Relaxed structures: Im-3 IrAs3(110) on F-43m CdS(110)

1 cell of IrAs3(110) on 2 of CdS(110), with [1-1-1] along [1-1-2]; the film is strained by −2.4% and −2.4% in the plane and +1.9% along its normal. The learned potential PET-MAD placed the film on the substrate, for up to three pairs of terminations. DFT then relaxed up to 6 Å on each side of the interface, with the rest of the substrate held and the rest of the film rigid, and the same atoms of each slab alone.

The interface (48 As, 22 Cd, 16 Ir and 22 S atoms), relaxed in r2SCAN+rVV10:
108
Lattice="4.1451 5.862 0 -4.1451 5.862 0 0 0 60.48" pbc="T T F"
S -2.065 7.452 7.127
S 2.08 7.452 7.127
Cd 0.007 0.443 7.776
Cd 0.007 6.305 7.776
Cd -2.067 2.965 9.224
Cd 2.078 2.965 9.224
S 0.005 4.418 9.393
S 0.005 10.28 9.393
S -2.069 7.373 11.364
S 2.076 7.373 11.364
Cd 0.003 0.048 11.459
Cd 0.003 5.91 11.459
Cd -2.073 2.931 13.469
Cd 2.073 2.931 13.469
S 0 4.396 13.469
S 0 10.258 13.469
Cd 0 0 15.541
Cd 0 5.862 15.541
S -2.073 7.327 15.541
S 2.073 7.327 15.541
Cd -2.073 2.931 17.614
Cd 2.073 2.931 17.614
S 0 4.396 17.614
S 0 10.258 17.614
Cd 0 0 19.686
Cd 0 5.862 19.686
S -2.073 7.327 19.686
S 2.073 7.327 19.686
Cd -2.073 2.931 21.759
Cd 2.073 2.931 21.759
S 0 4.396 21.759
S 0 10.258 21.759
Cd 0.023 0.06 23.796
S -1.987 7.294 23.774
Cd 0.03 5.77 23.893
S 2.042 7.317 23.85
Cd -1.8 8.88 25.727
S 0.062 4.097 25.819
Cd 1.963 8.695 25.993
S 0.117 10.475 25.96
S -1.619 7.21 27.647
Cd 0.106 0.423 28.016
Cd 0.139 5.323 27.993
S 1.824 7.298 28.127
Ir -0.316 8.297 29.329
As 0.496 10.459 30.035
As -1.122 4.344 30.211
As 1.707 2.552 30.387
As -1.171 1.973 31.366
As 0.548 7.63 31.393
As 1.787 4.285 32.142
Ir 3.842 5.569 32.195
Ir -0.294 5.521 32.258
As -2.357 6.757 32.268
As 0.508 9.421 33.218
As -1.199 3.556 33.283
As 1.763 2.581 34.049
As 0.506 6.404 34.406
As 3.043 6.4 34.385
Ir -0.309 2.642 35.316
Ir -0.31 8.504 35.315
As 0.484 4.746 36.215
As 3.03 4.741 36.22
As 1.761 8.535 36.561
As 0.548 1.775 37.439
As -1.174 7.621 37.431
As -2.378 4.359 38.325
Ir -0.309 5.574 38.374
Ir 3.838 5.573 38.372
As 1.763 6.784 38.421
As 0.556 3.526 39.316
As -1.164 9.376 39.31
As 1.766 8.468 40.185
As -3.647 6.406 40.527
As -1.104 6.401 40.533
Ir -0.31 2.642 41.432
Ir -0.309 8.504 41.432
As -1.115 4.741 42.336
As 0.484 10.608 42.331
As 1.761 2.673 42.677
As -1.174 1.759 43.547
As 0.548 7.637 43.556
As 1.768 4.359 44.441
Ir -0.307 5.573 44.488
Ir 3.836 5.573 44.491
As -2.382 6.784 44.537
As -1.164 3.514 45.426
As 0.556 9.389 45.433
As 1.766 2.606 46.302
As 0.498 6.406 46.643
As 3.041 6.401 46.649
Ir -0.309 2.642 47.549
Ir -0.31 8.504 47.548
As 0.496 4.75 48.452
As 3.029 4.74 48.466
As 1.764 8.549 48.818
As 0.525 1.714 49.641
As -1.197 7.585 49.578
As -2.35 4.385 50.57
Ir 3.84 5.548 50.643
Ir -0.303 5.628 50.607
As 1.778 6.849 50.73
As 0.6 3.541 51.416
As -1.13 9.173 51.464
As 1.76 8.605 52.504
As -1.127 6.782 52.728
As -3.548 6.336 52.823
Ir -0.211 2.605 53.342

The strained slab of Im-3 IrAs3(110) alone (48 As and 16 Ir atoms), relaxed in r2SCAN+rVV10:
64
Lattice="4.1451 5.862 0 -4.1451 5.862 0 0 0 38.4" pbc="T T F"
Ir -0.189 8.502 7.245
As 0.588 10.637 7.753
As -1.046 4.293 7.919
As -2.34 8.341 8.121
As -1.116 1.94 9.167
As 0.609 7.574 9.177
As 1.814 4.256 9.882
Ir -0.265 5.468 10.005
Ir 3.871 5.564 9.965
As -2.315 6.723 10.047
As 0.539 9.398 10.976
As -1.173 3.523 11.052
As 1.802 2.555 11.81
As 0.537 6.368 12.173
As 3.071 6.365 12.164
Ir -0.272 2.613 13.084
Ir -0.274 8.475 13.083
As 0.521 4.716 13.983
As 3.066 4.712 13.988
As 1.797 8.506 14.329
As 0.585 1.746 15.207
As -1.137 7.592 15.199
As -2.341 4.33 16.093
Ir -0.272 5.544 16.142
Ir 3.875 5.544 16.14
As 1.8 6.755 16.189
As 0.592 3.497 17.084
As -1.127 9.346 17.078
As 1.802 8.439 17.954
As -3.611 6.377 18.295
As -1.068 6.372 18.301
Ir -0.274 2.613 19.2
Ir -0.272 8.475 19.201
As -1.079 4.712 20.105
As 0.521 10.579 20.1
As 1.797 2.644 20.445
As -1.137 1.73 21.316
As 0.585 7.608 21.324
As 1.804 4.33 22.209
Ir -0.27 5.544 22.257
Ir 3.873 5.544 22.259
As -2.345 6.755 22.305
As -1.127 3.484 23.195
As 0.593 9.359 23.201
As 1.802 2.577 24.07
As 0.534 6.377 24.411
As 3.077 6.372 24.417
Ir -0.272 2.613 25.317
Ir -0.274 8.475 25.316
As 0.533 4.721 26.22
As 3.066 4.711 26.234
As 1.8 8.52 26.587
As -1.161 7.556 27.346
As 0.561 1.685 27.41
As -2.313 4.356 28.338
Ir 3.876 5.519 28.411
Ir -0.267 5.599 28.375
As 1.815 6.82 28.498
As 0.636 3.512 29.184
As -1.093 9.144 29.233
As 1.797 8.576 30.272
As -1.09 6.753 30.496
As -3.512 6.307 30.591
Ir -0.175 2.576 31.11

The interface (48 As, 22 Cd, 16 Ir and 22 S atoms), relaxed in r2SCAN+rVV10:
108
Lattice="4.1451 5.862 0 -4.1451 5.862 0 0 0 60.48" pbc="T T F"
S -2.065 7.452 7.077
S 2.08 7.452 7.077
Cd 0.007 0.443 7.726
Cd 0.007 6.305 7.726
Cd -2.067 2.965 9.174
Cd 2.078 2.965 9.174
S 0.005 4.418 9.343
S 0.005 10.28 9.343
S -2.069 7.373 11.315
S 2.076 7.373 11.315
Cd 0.003 0.048 11.409
Cd 0.003 5.91 11.409
Cd -2.073 2.931 13.419
Cd 2.073 2.931 13.419
S 0 4.396 13.419
S 0 10.258 13.419
Cd 0 0 15.492
Cd 0 5.862 15.492
S -2.073 7.327 15.492
S 2.073 7.327 15.492
Cd -2.073 2.931 17.564
Cd 2.073 2.931 17.564
S 0 4.396 17.564
S 0 10.258 17.564
Cd 0 0 19.637
Cd 0 5.862 19.637
S -2.073 7.327 19.637
S 2.073 7.327 19.637
Cd -2.073 2.931 21.709
Cd 2.073 2.931 21.709
S 0 4.396 21.709
S 0 10.258 21.709
Cd 0.004 5.905 23.737
S -2.096 7.306 23.738
Cd 4.123 5.846 23.813
S 2.077 7.351 23.799
Cd 2.031 2.944 25.766
Cd -2.092 3.044 25.81
S -0.001 4.438 25.795
S -0.051 10.267 25.908
S -2.065 7.253 27.748
S 2.16 7.23 27.768
Cd 0.042 5.846 27.911
Cd 0.052 11.271 28.275
Ir 0.736 2.368 29.336
As 2.631 7.841 29.943
As -0.018 4.492 30.122
As -2.479 4.296 30.184
As 2.805 5.505 30.945
As -0.093 7.392 31.255
As -2.585 7.365 31.363
Ir -3.432 5.255 32.239
Ir 0.739 5.318 32.275
As 1.523 3.202 33.14
As -0.101 8.998 33.111
As -1.344 5.246 33.484
As -0.139 0.297 34.344
As 1.59 6.162 34.374
As -1.348 3.566 35.235
Ir 0.721 2.352 35.285
As -1.352 7.003 35.331
Ir 0.723 8.214 35.282
As 1.586 4.398 36.227
As -0.134 10.274 36.22
As -1.35 5.319 37.096
As -0.074 1.524 37.443
As 1.528 7.381 37.437
Ir -3.424 5.283 38.343
Ir 0.72 5.283 38.342
As -0.085 3.184 39.247
As 1.514 9.041 39.242
As 2.791 5.252 39.587
As -2.567 6.15 40.466
As -0.144 6.166 40.458
Ir 0.723 2.352 41.399
As 2.793 7.003 41.448
Ir 0.721 8.213 41.401
As -1.348 9.428 41.351
As -2.559 4.399 42.343
As -0.133 4.412 42.337
As 2.796 5.319 43.212
As -2.617 7.381 43.554
As -0.074 7.386 43.559
Ir -3.426 5.283 44.459
Ir 0.721 5.283 44.459
As 1.514 3.179 45.358
As -0.085 9.046 45.363
As -1.354 5.252 45.704
As -0.144 0.303 46.574
As 1.578 6.15 46.583
Ir 0.721 2.352 47.518
As -1.348 3.566 47.468
Ir 0.723 8.214 47.515
As -1.352 7.003 47.564
As 1.601 4.394 48.44
As -0.122 10.275 48.446
As -1.337 5.317 49.316
As -0.117 1.547 49.666
As 1.517 7.372 49.667
Ir 0.736 5.236 50.547
Ir -3.412 5.328 50.551
As 1.601 9.114 51.439
As -0.039 3.097 51.541
As 2.815 4.921 51.742
As -0.25 6.231 52.524
As -2.578 6.599 52.593
Ir 0.746 8.132 53.377
As -1.384 9.069 53.399

The strained slab of Im-3 IrAs3(110) alone (48 As and 16 Ir atoms), relaxed in r2SCAN+rVV10:
64
Lattice="4.1451 5.862 0 -4.1451 5.862 0 0 0 38.4" pbc="T T F"
Ir 0.772 2.555 7.186
As 2.747 7.651 7.288
As -0.073 4.601 7.863
As -2.469 4.193 7.961
As 2.806 5.978 9.045
As -0.062 7.534 9.011
As -2.554 7.41 9.091
Ir -3.438 5.32 10.019
Ir 0.736 5.434 10.047
As 1.488 3.27 10.885
As -0.121 9.087 10.895
As -1.352 5.314 11.262
As -0.145 0.362 12.158
As 1.573 6.229 12.188
As -1.361 3.64 13.022
Ir 0.708 2.425 13.072
As -1.365 7.076 13.118
Ir 0.71 8.288 13.07
As 1.573 4.472 14.014
As -0.147 10.347 14.008
As -1.363 5.392 14.883
As -0.087 1.597 15.23
As 1.515 7.455 15.224
Ir -3.437 5.357 16.13
Ir 0.706 5.357 16.13
As -0.098 3.258 17.034
As 1.501 9.115 17.029
As 2.778 5.325 17.375
As -0.157 6.239 18.245
As -2.58 6.224 18.253
As -1.361 9.502 19.139
Ir 0.71 2.426 19.186
As 2.78 7.076 19.235
Ir 0.708 8.287 19.189
As -2.572 4.472 20.131
As -0.147 4.485 20.124
As 2.782 5.392 21
As -2.63 7.454 21.341
As -0.087 7.46 21.347
Ir -3.439 5.357 22.246
Ir 0.708 5.357 22.247
As 1.501 3.253 23.146
As -0.098 9.12 23.151
As -1.367 5.325 23.491
As -0.157 0.377 24.362
As 1.565 6.224 24.37
Ir 0.708 2.425 25.305
As -1.361 3.64 25.255
Ir 0.71 8.288 25.303
As -1.365 7.076 25.351
As 1.587 4.467 26.227
As -0.135 10.349 26.234
As -1.35 5.39 27.104
As -0.13 1.621 27.453
As 1.504 7.446 27.455
Ir 0.723 5.31 28.334
Ir -3.425 5.401 28.339
As 1.588 9.188 29.227
As -0.052 3.171 29.329
As 2.802 4.995 29.529
As -0.263 6.305 30.311
As -2.592 6.672 30.381
Ir 0.733 8.205 31.165
As -1.397 9.142 31.186
